Relaxed surfaces of TiC (Fm-3m)

Miller indices refer to the conventional cell with roughly a = 4.3 Å. A slab's termination, or an adsorbate's site, needn't be the most stable one. Unless it was free, the lattice is the bulk crystal's, which may come from another functional.

A (100) slab with S added as an adsorbate (C16STi16), relaxed in r2SCAN with the first 16 atoms held:
33
Lattice="6.1203 0 0 0 6.1203 0 0 0 21.1916" pbc="T T F"
C 1.53 1.53 6.074
C 4.59 1.53 6.074
C 1.53 4.59 6.074
C 4.59 4.59 6.074
Ti 0 0 6.18
Ti 3.06 0 6.18
Ti 0 3.06 6.18
Ti 3.06 3.06 6.18
C 0 0 8.262
C 3.06 0 8.262
Ti 1.53 1.53 8.279
Ti 4.59 1.53 8.279
C 0 3.06 8.262
C 3.06 3.06 8.262
Ti 1.53 4.59 8.279
Ti 4.59 4.59 8.279
Ti 0.002 0 10.44
Ti 3.06 0 10.415
C 1.534 1.534 10.435
C 4.586 1.534 10.435
Ti 0 3.06 10.415
Ti 3.06 3.06 10.41
C 1.534 4.586 10.435
C 4.586 4.586 10.435
C 6.119 0 12.476
Ti 1.546 1.546 12.537
Ti 4.574 1.546 12.535
Ti 1.546 4.574 12.537
Ti 4.574 4.574 12.535
C 3.063 0 12.596
C 0 3.06 12.596
C 3.061 3.06 12.603
S 0.023 0 14.224

A (100) slab with N added as an adsorbate (C16NTi16), relaxed in r2SCAN with the first 16 atoms held:
33
Lattice="6.1203 0 0 0 6.1203 0 0 0 21.1916" pbc="T T F"
C 1.53 1.53 6.074
C 4.59 1.53 6.074
C 1.53 4.59 6.074
C 4.59 4.59 6.074
Ti 0 0 6.18
Ti 3.06 0 6.18
Ti 0 3.06 6.18
Ti 3.06 3.06 6.18
C 0 0 8.262
C 3.06 0 8.262
Ti 1.53 1.53 8.279
Ti 4.59 1.53 8.279
C 0 3.06 8.262
C 3.06 3.06 8.262
Ti 1.53 4.59 8.279
Ti 4.59 4.59 8.279
Ti 0.019 0 10.417
Ti 3.056 0 10.423
C 1.531 1.533 10.432
C 4.591 1.534 10.437
Ti 0.005 3.06 10.405
Ti 3.047 3.06 10.382
C 1.531 4.587 10.432
C 4.591 4.587 10.437
Ti 1.559 1.58 12.548
Ti 4.549 1.583 12.492
Ti 1.559 4.54 12.548
Ti 4.549 4.538 12.492
C 3.161 0 12.591
C 0.025 3.06 12.601
C 3.071 3.06 12.63
C 6.109 0 12.654
N 0.744 0 13.696
